Relaxed structures from a DFT study of one CH4 molecule in amorphous SiBCN with 8% H (modelled as Si28B24N54C8H10)

They can include metastable forms, forms that only their symmetry keeps from distorting, and reference structures, such as a clean host or a free molecule. Many lattices were held, and may come from another functional. Learned potentials proposed many of the starting structures, and made any amorphous part.

A cell of the film with one added CH4 (24 B, 9 C, 14 H, 54 N and 28 Si atoms), relaxed in r2SCAN+rVV10:
129
Lattice="10.9012 0.1096 -0.1954 0.1128 10.5023 0.195 -0.1975 0.1943 11.1791" pbc="T T T"
N 1.064 0.575 0.003
B 2.432 1.245 0.056
Si 7.836 2.073 0.086
N 7.618 3.778 0.116
N 5.043 3.908 0.12
B 7.376 7.037 0.071
N 0.306 7.439 0.243
H 8.495 4.277 0.265
Si 3.38 3.789 0.498
B 9.888 7.203 0.63
N 10.828 3.097 0.69
B 1.662 7.621 0.801
Si 9.981 1.532 0.924
Si 3.554 9.654 0.904
N 2.727 2.311 1.012
Si 6.354 4.5 1.121
N 7.021 6.066 1.084
B 6.226 8.686 1.09
N 5.26 9.761 1.137
B 1.123 10.517 1.576
N 8.482 1.847 1.733
N 3.198 4.925 1.699
N 10.635 0.205 1.808
B 1.925 5.537 1.917
N 9.595 6.749 1.993
N 1.998 7.012 2.051
N 7.22 8.39 2.118
B 0.383 3.445 2.175
N 0.75 4.856 2.287
Si 7.91 6.796 2.344
C 2.529 10.379 2.337
Si 2.371 1.888 2.604
H 7.384 9.155 2.766
C 5.698 4.311 2.986
B 8.38 1.972 3.148
Si 10.707 5.985 3.146
Si 3.876 4.501 3.172
Si 10.637 0.841 3.409
C 0.608 2.369 3.358
N 3.437 2.787 3.587
H 5.314 7.439 3.631
Si 2.257 7.098 3.725
N 7.719 5.872 3.767
H 5.466 9.161 3.929
N 8.986 0.91 4.012
N 7.766 3.032 3.991
B 6.365 5.326 4.025
Si 2.788 10.017 4.107
Si 6.041 2.736 4.224
N 0.616 7.131 4.209
N 3.09 5.646 4.252
C 5.707 8.178 4.329
Si 8.515 4.47 4.462
C 10.293 4.69 4.52
H 6.775 8.08 4.455
N 3.011 8.406 4.46
N 6.397 0.972 4.744
N 1.139 10.451 4.665
N 3.813 0.377 4.962
B 7.93 0.508 4.983
B 3.409 2.987 5.04
Si 0.554 3.105 5.123
H 9.382 7.013 5.089
H 5.264 8.023 5.307
H 3.58 8.169 5.262
B 5.254 0.257 5.403
N 5.992 5.468 5.403
N 4.809 3.297 5.482
B 0.662 9.636 5.593
N 2.187 3.532 5.693
B 0.5 7.25 5.69
H 3.27 0.276 5.838
Si 2.595 5.233 5.908
N 9.985 6.842 5.909
B 4.975 4.64 6.01
B 9.912 5.322 6
N 8.306 4.894 6.24
N 1.608 6.558 6.382
N 0.026 2.012 6.55
N 7.674 7.789 6.544
C 8.534 10.282 6.517
Si 7.087 6.165 6.593
C 0.237 8.791 6.584
N 5.554 9.974 6.837
N 4.018 5.288 6.887
Si 9.397 8.286 6.862
Si 9.594 1.08 7.018
B 8.899 3.848 7.174
H 7.509 2.246 7.341
C 10.333 4.429 7.258
Si 7.147 9.332 7.258
N 8.5 2.481 7.398
H 2.481 0.768 7.821
B 0.081 2.932 7.757
B 1.587 6.617 7.785
N 2.704 10.255 7.932
N 6.244 5.913 8.098
Si 1.09 9.457 8.114
Si 4.364 9.658 8.106
Si 4.558 6.298 8.185
N 1.614 5.28 8.351
N 4.165 7.993 8.382
B 0.177 5.008 8.533
N 10.733 10.721 8.486
N 9.567 7.873 8.592
C 1.405 7.753 8.85
H 6.807 6.199 8.898
N 7.331 8.867 8.95
N 0.187 2.65 9.227
B 2.443 5.135 9.486
B 8.481 8.141 9.462
N 5.265 10.087 9.508
N 3.617 5.99 9.618
Si 10.6 1.22 9.682
N 10.569 5.462 9.672
Si 3.028 7.657 9.725
Si -0.055 7.116 9.776
B 6.224 9.035 9.809
H 5.047 4.328 10.326
Si 0.312 3.879 10.542
N 2.02 4.267 10.505
N 9.078 1.462 10.562
Si 4.976 0.512 10.704
N 3.288 0.71 10.699
N 8.536 7.553 10.845
N 6.101 1.74 10.857
H 5.528 2.612 11.018
N 6.134 8.19 10.974
N 2.65 8.456 11.264

A cell of the film with one added CH4 (24 B, 9 C, 14 H, 54 N and 28 Si atoms), relaxed in r2SCAN+rVV10:
129
Lattice="10.9012 0.1096 -0.1954 0.1128 10.5023 0.195 -0.1975 0.1943 11.1791" pbc="T T T"
N 0.951 0.673 0.063
B 2.322 1.344 0.094
B 7.272 7.166 0.136
N 2.739 8.363 0.142
N 4.951 4.051 0.168
Si 7.704 2.065 0.298
N 0.19 7.558 0.296
Si 3.285 3.876 0.547
N 7.523 3.727 0.639
B 9.77 7.357 0.697
N 10.706 3.158 0.753
H 8.407 4.163 0.888
B 1.551 7.713 0.851
Si 3.441 9.769 0.928
Si 9.909 1.538 0.993
N 2.642 2.395 1.059
N 6.941 6.155 1.102
B 6.043 8.785 1.211
N 5.134 9.905 1.177
Si 6.211 4.605 1.268
B 0.942 0.085 1.438
N 3.051 4.972 1.773
N 10.586 0.232 1.891
N 8.414 1.708 1.855
B 1.781 5.6 1.956
N 9.458 6.938 2.078
N 1.877 7.067 2.079
B 0.254 3.521 2.232
N 0.587 4.95 2.314
Si 7.753 6.897 2.423
N 6.823 8.383 2.382
C 2.458 10.478 2.366
Si 2.286 1.966 2.653
C 5.556 4.422 3.059
H 6.839 9.073 3.13
B 8.325 1.986 3.247
Si 3.747 4.568 3.239
Si 10.616 6.138 3.184
C 0.526 2.442 3.413
Si 10.611 0.886 3.486
N 3.359 2.841 3.656
Si 2.236 7.176 3.743
N 7.594 5.939 3.806
N 7.679 3.101 3.991
B 6.227 5.436 4.059
Si 2.799 10.059 4.103
N 8.978 0.997 4.152
N 0.593 7.269 4.248
Si 5.955 2.817 4.267
N 2.966 5.701 4.31
N 3.207 8.441 4.314
Si 8.418 4.551 4.479
C 10.201 4.808 4.545
N 1.157 10.481 4.703
N 6.345 1.037 4.795
N 3.779 0.434 4.966
H 3.926 8.193 4.989
B 7.883 0.577 5.069
B 3.325 3.073 5.106
H 9.3 7.139 5.101
Si 0.461 3.202 5.17
B 5.198 0.311 5.427
N 5.824 5.637 5.409
N 4.73 3.395 5.543
N 2.095 3.612 5.747
B 0.429 7.366 5.726
B 0.637 9.723 5.656
H 3.217 0.342 5.831
N 9.901 6.961 5.921
B 4.856 4.76 6.042
Si 2.475 5.316 5.971
B 9.821 5.434 6.013
N 8.18 5.005 6.231
N 1.518 6.67 6.435
Si 6.958 6.319 6.541
N 7.581 7.922 6.482
N -0.059 2.119 6.6
C 0.146 8.912 6.64
C 8.458 10.35 6.602
N 3.897 5.365 6.943
Si 9.301 8.41 6.881
N 5.455 10.012 6.854
Si 9.505 1.182 7.05
B 8.785 3.972 7.193
N 8.415 2.569 7.342
C 10.241 4.548 7.279
Si 7.042 9.4 7.286
H 7.424 2.336 7.386
H 2.374 0.89 7.817
B -0.032 3.045 7.798
B 1.48 6.724 7.838
N 6.098 6.237 8.04
N 2.607 10.376 7.958
Si 4.261 9.771 8.144
Si 4.412 6.447 8.187
Si 0.995 9.572 8.17
N 10.525 0.326 8.343
N 1.514 5.38 8.391
H 8.246 5.068 8.471
N 4.024 8.124 8.456
B 0.077 5.113 8.577
N 9.446 7.958 8.622
H 6.599 6.806 8.721
C 1.29 7.859 8.904
N 7.195 8.911 8.979
H 6.869 4.099 9.118
N 0.046 2.758 9.285
C 7.829 4.556 9.343
B 2.343 5.228 9.527
B 8.372 8.239 9.504
N 5.182 10.214 9.537
N 3.513 6.095 9.648
Si 10.731 7.334 9.632
Si 10.474 1.317 9.739
H 8.546 3.82 9.683
N 10.499 5.573 9.729
Si 2.906 7.761 9.783
B 6.124 9.159 9.874
H 7.729 5.337 10.086
N 1.928 4.353 10.547
H 4.846 4.736 10.454
N 8.956 1.512 10.65
Si 0.208 3.974 10.602
Si 4.859 0.637 10.735
N 3.165 0.812 10.703
N 5.985 1.866 10.896
N 8.434 7.701 10.909
H 5.454 2.78 10.985
N 6.06 8.357 11.076

A cell of the film with one added CH4 (24 B, 9 C, 14 H, 54 N and 28 Si atoms), relaxed in r2SCAN+rVV10:
129
Lattice="10.9012 0.1096 -0.1954 0.1128 10.5023 0.195 -0.1975 0.1943 11.1791" pbc="T T T"
Si 7.87 2.065 -0.064
N 7.667 3.773 0.011
N 5.074 3.921 0.007
H 8.544 4.269 0.168
Si 3.41 3.768 0.392
B 9.934 7.187 0.497
N 10.857 3.047 0.567
B 1.689 7.595 0.696
Si 10.004 1.483 0.788
Si 3.633 9.643 0.771
N 2.776 2.274 0.896
Si 6.398 4.498 1.001
N 7.088 6.07 0.959
B 6.356 8.77 0.972
N 5.351 9.82 0.977
B 1.167 10.477 1.438
N 8.499 1.794 1.588
N 3.199 4.91 1.588
N 10.675 0.164 1.669
B 1.914 5.503 1.806
N 9.646 6.733 1.863
N 1.927 6.976 1.966
H 5.521 6.983 1.985
N 7.363 8.456 2.007
B 0.403 3.392 2.056
N 0.754 4.801 2.169
Si 7.971 6.819 2.228
H 3.909 7.48 2.235
C 2.578 10.331 2.208
Si 2.408 1.84 2.485
C 4.883 7.471 2.709
H 7.521 9.183 2.701
C 5.711 4.292 2.857
B 8.401 1.935 3.004
Si 10.739 5.962 3.022
H 5.208 8.471 2.966
Si 3.876 4.465 3.059
C 0.636 2.318 3.237
Si 10.665 0.791 3.274
N 3.464 2.749 3.47
N 7.734 5.865 3.632
H 4.851 6.896 3.626
Si 2.256 7.062 3.658
N 7.785 3.004 3.838
N 9.011 0.876 3.871
B 6.376 5.321 3.88
Si 2.815 9.954 3.984
Si 6.058 2.708 4.079
N 0.618 7.117 4.111
N 3.048 5.577 4.151
Si 8.531 4.445 4.318
C 10.312 4.659 4.395
N 3.016 8.357 4.458
N 1.16 10.38 4.521
N 6.422 0.927 4.593
N 3.845 0.336 4.804
B 7.956 0.472 4.842
B 3.435 2.946 4.926
Si 0.571 3.059 4.999
H 9.391 6.975 4.953
H 3.843 8.141 5.005
B 5.281 0.199 5.236
N 5.971 5.49 5.248
N 4.84 3.273 5.355
B 0.69 9.575 5.461
N 2.207 3.464 5.589
B 0.501 7.212 5.591
H 3.318 0.196 5.686
Si 2.585 5.171 5.813
N 9.982 6.804 5.781
B 4.983 4.628 5.867
B 9.916 5.286 5.872
N 8.297 4.856 6.095
N 1.591 6.494 6.277
N 7.674 7.77 6.341
N 0.032 1.981 6.423
Si 7.087 6.15 6.427
C 8.551 10.252 6.383
C 0.255 8.746 6.461
N 5.559 9.875 6.649
Si 9.408 8.256 6.714
N 4.026 5.249 6.765
Si 9.606 1.048 6.893
B 8.897 3.82 7.041
C 10.331 4.403 7.137
Si 7.157 9.279 7.092
H 7.517 2.21 7.221
N 8.508 2.449 7.268
B 0.088 2.904 7.629
H 2.508 0.727 7.659
B 1.604 6.57 7.676
N 2.73 10.212 7.785
N 6.263 5.899 7.944
Si 1.114 9.417 7.983
Si 4.389 9.612 7.957
Si 4.574 6.266 8.054
N 1.633 5.229 8.236
N 4.196 7.959 8.286
B 0.19 4.968 8.414
N 9.587 7.825 8.44
N 10.759 10.686 8.356
H 6.834 6.193 8.736
C 1.437 7.718 8.733
N 7.35 8.81 8.789
N 0.213 2.622 9.097
B 8.509 8.104 9.313
N 5.314 10.08 9.339
B 2.468 5.089 9.368
Si 10.637 1.188 9.549
N 3.639 5.949 9.491
N 10.592 5.427 9.557
Si -0.034 7.084 9.644
Si 3.057 7.62 9.617
B 6.269 9.031 9.67
H 5.037 4.402 10.221
N 9.11 1.432 10.422
Si 0.338 3.843 10.424
N 2.049 4.226 10.392
Si 5.022 0.53 10.524
N 3.327 0.688 10.548
N 6.14 1.773 10.632
N 8.588 7.537 10.705
H 5.576 2.648 10.797
N 6.222 8.235 10.877
N 0.91 0.738 11.048
B 2.276 1.413 11.102
B 7.236 7.237 11.127
N 2.708 8.414 11.176
N 0.147 7.616 11.283

A cell of the film (24 B, 8 C, 10 H, 54 N and 28 Si atoms), relaxed in r2SCAN+rVV10:
124
Lattice="10.9012 0.1096 -0.1954 0.1128 10.5023 0.195 -0.1975 0.1943 11.1791" pbc="T T T"
H 5.656 2.445 -0.023
N 4.995 4 0.021
B 7.497 7.176 0.032
N 1.035 0.572 0.066
B 2.416 1.207 0.055
N 7.58 3.764 0.137
Si 7.764 2.074 0.212
H 8.448 4.285 0.229
N 0.362 7.463 0.22
Si 3.332 3.773 0.39
B 9.95 7.348 0.642
N 10.771 3.041 0.73
B 1.706 7.587 0.775
N 7.239 6.106 0.899
Si 3.516 9.627 0.868
Si 9.91 1.481 1.024
N 2.76 2.279 0.969
Si 6.309 4.66 1.025
B 6.161 8.702 1.167
N 5.19 9.762 1.153
N 3.072 4.819 1.639
B 1.116 10.522 1.624
N 8.443 1.837 1.848
N 10.63 0.172 1.881
B 1.852 5.475 1.877
N 9.624 6.932 2.008
N 1.995 6.95 2.006
B 0.345 3.408 2.194
N 0.653 4.84 2.249
Si 7.907 6.849 2.29
N 6.955 8.307 2.312
C 2.542 10.366 2.312
Si 2.444 1.916 2.588
C 5.645 4.803 2.732
Si 3.945 4.508 3.058
Si 10.69 6.019 3.087
H 6.895 8.918 3.122
B 8.317 1.964 3.262
C 0.653 2.35 3.385
Si 10.708 0.819 3.467
N 3.523 2.811 3.547
Si 2.412 7.049 3.641
N 7.764 5.922 3.665
B 6.317 5.495 3.847
Si 2.952 9.969 4.034
N 9.049 0.921 4.128
N 7.685 3.058 4.052
N 3.104 5.579 4.199
N 0.747 7.068 4.165
N 3.332 8.339 4.237
Si 8.49 4.536 4.335
C 10.298 4.708 4.532
N 1.294 10.371 4.644
N 3.954 0.303 4.942
H 4.064 8.073 4.893
N 6.577 0.85 4.996
B 3.537 2.985 4.987
Si 0.597 3.118 5.122
H 9.466 7.094 5.079
B 8.092 0.438 5.152
Si 6.549 2.572 5.296
N 5.891 5.659 5.26
N 4.928 3.301 5.533
B 0.579 6.925 5.545
B 0.851 9.632 5.643
N 2.251 3.497 5.671
B 5.468 10.634 5.669
H 3.376 0.202 5.796
Si 2.646 5.204 5.846
B 5.007 4.729 5.92
N 10.09 6.91 5.886
N 8.244 5.118 6.029
B 9.806 5.335 5.995
N 1.693 6.589 6.349
Si 7.004 6.319 6.417
N 7.734 7.874 6.428
N -0.071 1.997 6.629
C 8.639 10.271 6.696
N 7.492 2.927 6.825
N 4.026 5.285 6.844
C 0.202 9.207 6.78
Si 10.175 0.507 6.903
Si 9.457 8.33 6.867
N 5.58 9.807 6.863
B 8.432 3.999 6.986
C 9.944 4.383 7.324
Si 7.202 9.311 7.285
H 7.478 2.164 7.501
B 10.64 2.999 7.619
B 1.519 6.548 7.762
H 2.607 0.726 7.965
N 6.248 6.048 7.971
N 2.812 10.22 8.012
Si 4.543 6.272 8.144
Si 4.44 9.598 8.182
B 10.799 5.075 8.343
N 1.358 5.189 8.252
Si 1.252 9.425 8.296
N 4.211 7.954 8.512
N 9.598 7.864 8.566
H 6.803 6.485 8.707
C 1.414 7.669 8.837
N 7.363 8.852 8.947
N 0.023 10.53 8.902
N -0.106 2.634 9.278
B 2.279 5.008 9.341
N 3.47 5.866 9.458
B 8.552 8.216 9.457
N 5.361 10.171 9.511
N 10.454 5.458 9.721
Si 3.017 7.546 9.726
Si 10.522 1.195 9.804
Si -0.065 7.088 9.788
B 6.306 9.126 9.848
H 5.06 4.204 10.217
N 1.916 4.157 10.402
N 3.24 0.659 10.64
Si 0.183 3.847 10.563
Si 4.941 0.522 10.739
N 8.989 1.371 10.677
N 8.646 7.768 10.86
N 6.019 1.762 11.005
N 6.243 8.327 11.028
N 2.679 8.397 11.233

A cell of the film with one added CH4 (24 B, 9 C, 14 H, 54 N and 28 Si atoms), relaxed in r2SCAN+rVV10:
129
Lattice="10.9703 0.2068 0.0665 0.2069 11.0566 -0.1775 0.0675 -0.1808 11.4606" pbc="T T T"
Si 3.746 2.142 0.037
B 10.002 6.781 -0.017
H 2.215 0.428 0.114
B 4.819 7.31 0.117
Si 7.484 7.029 0.254
H 7.715 10.572 0.485
N 8.976 4.26 0.582
N 1.987 6.042 0.645
N 6.887 2.058 0.845
Si 3.371 5.002 0.849
N 4.849 5.976 0.892
B 10.247 4.784 1.127
H 10.559 9.59 1.187
H 0.013 -0.01 1.287
N 10.482 6.229 1.265
H 1.345 9.66 1.272
Si 7.933 3.245 1.391
N 0.118 3.496 1.541
C 0.355 10.046 1.532
B 0.897 6.048 1.63
N 4.145 2.098 1.712
B 6.092 5.568 1.651
B 1.427 3.308 2.039
C 7.261 6.521 1.979
Si 5.753 2.321 2.096
N 6.375 4.065 2.173
N 2.787 4.203 2.285
N 8.913 2.525 2.63
H 0.245 10.082 2.618
H 1.535 1.232 2.725
N 1.878 2.179 2.681
B 10.115 3.368 2.708
B 3.271 2.72 2.832
H 4.333 9.839 2.807
N 1.205 5.814 3.065
H 6.674 4.317 3.158
B 2.603 5.388 3.237
N 4.506 10.675 3.366
C 6.23 1.433 3.646
B 5.955 10.998 3.587
N 10.221 4.313 3.745
Si 7.255 6.719 3.831
Si 8.079 1.721 3.949
B 0.523 4.871 3.954
N 5.556 7.368 4.043
N 3.758 2.977 4.25
N 3.548 5.651 4.319
N 6.656 10.023 4.397
N 8.649 0.189 4.506
N 7.342 5.081 4.503
B 4.733 6.362 4.736
B 3.993 10.588 4.737
Si 8.907 4.399 4.824
H 9.532 0.311 5.004
Si 4.953 2.027 4.951
Si 5.533 8.79 4.99
B 7.933 10.388 5.046
N 1.31 4.329 5.09
N 8.299 2.823 5.258
Si 3.023 4.193 5.275
N 8.192 7.323 5.302
N 3.8 9.278 5.318
H 8.438 8.303 5.412
N 4.038 0.714 5.747
N 9.862 5.374 5.929
Si 6.472 4.751 6.002
N 5.317 6.022 6.071
C 5.843 3.001 6.205
B 7.305 2.449 6.3
Si 0.215 4.248 6.403
N 8.263 9.943 6.39
H 9.123 10.355 6.75
Si 8.811 6.406 6.765
C 5.762 8.584 6.799
N 10.436 2.998 7.008
N 3.331 4.097 7.005
B 3.683 0.706 7.13
B 5.655 7.053 7.071
Si 3.948 9.079 7.061
C 7.7 4.936 7.432
N 7.875 1.931 7.495
Si 4.695 3.164 7.648
Si 7.046 9.609 7.599
H 0.616 0.977 7.747
Si 8.862 3.338 7.734
N 3.334 10.633 7.721
C 0.962 4.701 8.042
N 4.06 1.646 8.144
B 2.522 4.762 8.067
N 9.659 7.131 8.148
N 3.443 7.909 8.227
N 6.325 0.121 8.316
N 5.558 6.535 8.445
Si 0.169 2.927 8.537
B 7.234 1.245 8.563
B 4.141 6.637 8.636
N 0.916 1.329 8.664
Si 6.585 5.238 8.94
Si 10.998 6.297 8.967
N 7.565 8.866 9.083
Si 4.839 0.365 9.174
C 5.439 3.787 9.231
N 9.557 3.413 9.304
C 3.272 5.468 9.309
Si 2.033 0.22 9.358
Si 9.104 8.254 9.448
N 10.409 9.417 9.459
B 0.792 8.776 9.61
H 10.194 10.403 9.578
N 1.018 7.319 9.713
Si 3.494 8.835 9.737
N 1.934 9.667 9.751
N 4.876 9.856 9.796
N 7.307 1.797 9.9
B 6.05 2.517 9.901
B 4.109 4.281 9.91
Si 9.005 4.577 10.422
N 7.528 5.492 10.357
N 10.352 5.63 10.386
Si 6.411 9.264 10.399
Si 2.325 6.539 10.541
N 5.198 1.458 10.564
N 2.577 0.927 10.869
N 3.636 7.644 10.961
B 6.731 0.992 11.134
N 3.572 3.62 11.097
N 9.058 7.62 11.146
N 6.142 7.8 11.287
N 7.063 10.59 11.255

A cell of the film with one added CH4 (24 B, 9 C, 14 H, 54 N and 28 Si atoms), relaxed in r2SCAN+rVV10:
129
Lattice="10.9703 0.2068 0.0665 0.2069 11.0566 -0.1775 0.0675 -0.1808 11.4606" pbc="T T T"
Si 3.744 2.124 0.035
B 9.997 6.762 -0.015
H 2.237 0.395 0.109
B 4.814 7.29 0.117
Si 7.48 7.01 0.256
H 7.713 10.554 0.481
N 8.972 4.24 0.581
N 1.982 6.022 0.643
N 6.882 2.039 0.843
Si 3.367 4.983 0.846
N 4.844 5.956 0.89
B 10.243 4.764 1.127
N 10.477 6.209 1.266
Si 7.928 3.224 1.39
N 0.114 3.477 1.54
B 0.892 6.027 1.629
N 4.141 2.08 1.711
B 6.087 5.547 1.651
B 1.422 3.29 2.04
C 7.256 6.501 1.98
Si 5.749 2.301 2.095
N 6.37 4.044 2.172
N 2.783 4.185 2.283
N 8.909 2.505 2.63
H 1.53 1.218 2.742
N 1.875 2.164 2.684
B 10.111 3.349 2.707
B 3.269 2.705 2.832
H 4.333 9.816 2.813
N 1.2 5.793 3.064
H 6.671 4.296 3.157
B 2.598 5.37 3.236
N 4.502 10.659 3.363
C 6.227 1.414 3.646
B 5.95 10.979 3.585
N 10.218 4.292 3.746
Si 7.248 6.697 3.831
Si 8.077 1.699 3.948
B 0.519 4.851 3.954
N 5.552 7.348 4.043
N 3.756 2.963 4.248
N 3.541 5.637 4.319
N 6.653 10.004 4.395
N 8.647 0.163 4.494
N 7.338 5.059 4.501
B 4.73 6.344 4.737
B 3.997 10.572 4.737
Si 8.903 4.377 4.823
Si 4.95 2.01 4.949
H 9.54 0.266 4.978
H 10.642 8.692 5.049
Si 5.536 8.769 4.992
B 7.93 10.368 5.041
N 1.306 4.312 5.09
H 0.98 9.684 5.227
N 8.295 2.801 5.258
Si 3.019 4.176 5.274
N 8.179 7.302 5.309
N 3.812 9.262 5.318
H 1.311 7.957 5.421
H 8.392 8.287 5.436
C 0.558 8.735 5.569
N 4.033 0.699 5.746
N 9.858 5.357 5.926
Si 6.469 4.73 6.001
N 5.313 6.002 6.07
C 5.84 2.982 6.205
B 7.301 2.428 6.3
Si 0.21 4.231 6.402
N 8.256 9.926 6.387
H 0.291 8.796 6.628
H 9.129 10.317 6.736
Si 8.805 6.384 6.766
C 5.764 8.561 6.8
N 10.431 2.98 7.006
N 3.328 4.082 7.003
B 3.68 0.691 7.129
B 5.654 7.031 7.071
Si 3.951 9.059 7.061
C 7.696 4.914 7.432
N 7.871 1.91 7.494
Si 4.691 3.147 7.646
Si 7.043 9.592 7.599
H 0.61 0.952 7.745
Si 8.857 3.317 7.734
N 3.343 10.615 7.725
C 0.958 4.682 8.04
N 4.053 1.632 8.142
B 2.518 4.744 8.065
N 9.649 7.106 8.152
N 3.442 7.889 8.226
N 6.316 0.102 8.313
N 5.555 6.514 8.444
Si 0.166 2.907 8.534
B 7.228 1.224 8.562
B 4.138 6.617 8.635
N 0.912 1.308 8.66
Si 6.582 5.216 8.94
Si 10.993 6.276 8.967
N 7.561 8.849 9.084
Si 4.829 0.343 9.169
C 5.436 3.767 9.23
N 9.554 3.394 9.303
C 3.268 5.449 9.308
Si 2.029 0.201 9.357
Si 9.097 8.232 9.45
N 10.405 9.394 9.456
B 0.788 8.754 9.608
H 10.188 10.381 9.561
N 1.015 7.298 9.708
Si 3.491 8.814 9.736
N 1.929 9.647 9.751
N 4.871 9.835 9.798
N 7.302 1.776 9.898
B 6.046 2.497 9.899
B 4.104 4.261 9.908
Si 9.002 4.557 10.422
N 7.524 5.471 10.357
N 10.349 5.61 10.387
Si 6.406 9.244 10.4
Si 2.321 6.518 10.539
N 5.193 1.437 10.562
N 2.574 0.907 10.867
N 3.631 7.623 10.96
B 6.724 0.972 11.132
N 3.566 3.601 11.095
N 9.053 7.6 11.147
N 6.137 7.78 11.286
N 7.056 10.571 11.255

A cell of the film with one added CH4 (24 B, 9 C, 14 H, 54 N and 28 Si atoms), relaxed in r2SCAN+rVV10:
129
Lattice="10.9703 0.2068 0.0665 0.2069 11.0566 -0.1775 0.0675 -0.1808 11.4606" pbc="T T T"
N 6.994 10.771 -0.128
Si 3.773 2.127 0.039
H 2.188 0.475 0.097
B 10.002 6.78 0.189
Si 7.457 7.003 0.218
B 4.803 7.322 0.179
H 7.739 10.571 0.537
N 8.959 4.285 0.672
N 1.976 6.045 0.72
N 6.903 2.081 0.879
Si 3.329 4.969 0.872
N 4.796 5.943 0.891
B 10.244 4.816 1.208
Si 7.951 3.241 1.473
N 10.461 6.278 1.476
B 6.035 5.491 1.596
N 4.141 2.106 1.726
N 0.091 3.533 1.659
B 0.899 6.063 1.732
C 7.206 6.393 1.844
Si 5.742 2.33 2.125
B 1.403 3.303 2.108
N 6.342 4.05 2.237
N 2.775 4.185 2.322
N 1.866 2.166 2.722
N 8.93 2.543 2.709
H 1.53 1.22 2.803
B 10.097 3.429 2.844
H 4.069 10.058 2.796
B 3.253 2.715 2.872
N 1.247 5.831 3.144
H 6.612 4.359 3.194
B 2.627 5.37 3.276
N 4.254 10.877 3.377
Si 7.159 6.958 3.494
H 9.182 8.195 3.538
B 5.734 11.097 3.554
C 6.163 1.474 3.693
N 8.213 8.403 3.787
H 9.689 10.821 3.777
N 10.229 4.394 3.877
B 7.837 9.81 3.927
N 8.695 11.018 3.869
Si 8.042 1.679 3.969
N 5.497 7.393 4.016
B 0.546 4.934 4.051
N 6.406 9.991 4.143
N 3.691 2.984 4.315
N 3.565 5.628 4.352
N 7.454 5.484 4.593
B 4.727 6.366 4.734
B 3.864 10.691 4.763
Si 8.909 4.609 4.923
Si 5.38 8.826 4.947
Si 4.939 2.094 5
N 8.247 2.926 5.216
N 1.296 4.455 5.227
N 3.681 9.348 5.3
Si 3.002 4.209 5.362
H 10.78 9.463 5.492
H 0.856 10.702 5.566
H 8.174 8.287 5.715
N 4.039 0.76 5.801
Si 6.522 4.919 6.013
N 9.828 5.701 6.032
N 5.273 6.083 6.091
C 11.095 10.277 6.148
C 5.861 3.132 6.202
B 7.304 2.542 6.293
H 10.221 10.87 6.431
Si 0.171 4.488 6.516
N 8.251 8.184 6.732
C 5.615 8.645 6.796
N 10.38 3.211 7.027
H 0.58 9.632 6.971
N 3.334 4.082 7.102
B 5.556 7.105 7.077
Si 3.836 9.138 7.067
B 3.717 0.701 7.175
Si 8.862 6.601 7.181
N 7.883 1.998 7.483
C 7.715 5.03 7.499
H 0.659 1.051 7.714
Si 4.75 3.177 7.685
Si 7.123 9.214 7.671
N 3.221 10.679 7.705
Si 8.826 3.431 7.798
N 6.807 10.989 8.083
N 4.266 1.578 8.168
C 0.985 4.758 8.178
B 2.544 4.778 8.17
N 3.399 7.948 8.276
B 7.369 1.168 8.53
Si 0.16 2.993 8.547
N 5.539 6.579 8.461
N 9.76 7.06 8.548
N 0.94 1.412 8.636
B 4.125 6.685 8.684
Si 6.577 5.277 8.969
Si 5.096 0.335 9.152
Si 11.091 6.277 9.247
Si 2.042 0.262 9.339
C 5.475 3.801 9.277
N 7.569 8.726 9.266
N 9.552 3.461 9.362
C 3.305 5.51 9.399
Si 9.156 8.257 9.682
N 10.414 9.453 9.678
H 10.203 10.446 9.664
B 0.806 8.818 9.76
Si 3.501 8.889 9.773
N 1.943 9.72 9.802
N 4.93 9.872 9.767
N 7.34 1.732 9.879
B 6.109 2.509 9.907
N 1.049 7.363 9.909
B 4.143 4.299 9.962
N 7.557 5.525 10.365
Si 9.027 4.596 10.514
Si 6.414 9.257 10.484
N 5.265 1.446 10.589
N 10.43 5.574 10.644
Si 2.373 6.594 10.661
N 2.591 0.957 10.857
N 3.645 7.721 11.043
N 3.58 3.605 11.11
B 6.756 0.99 11.172
N 9.068 7.613 11.327
N 6.116 7.809 11.359
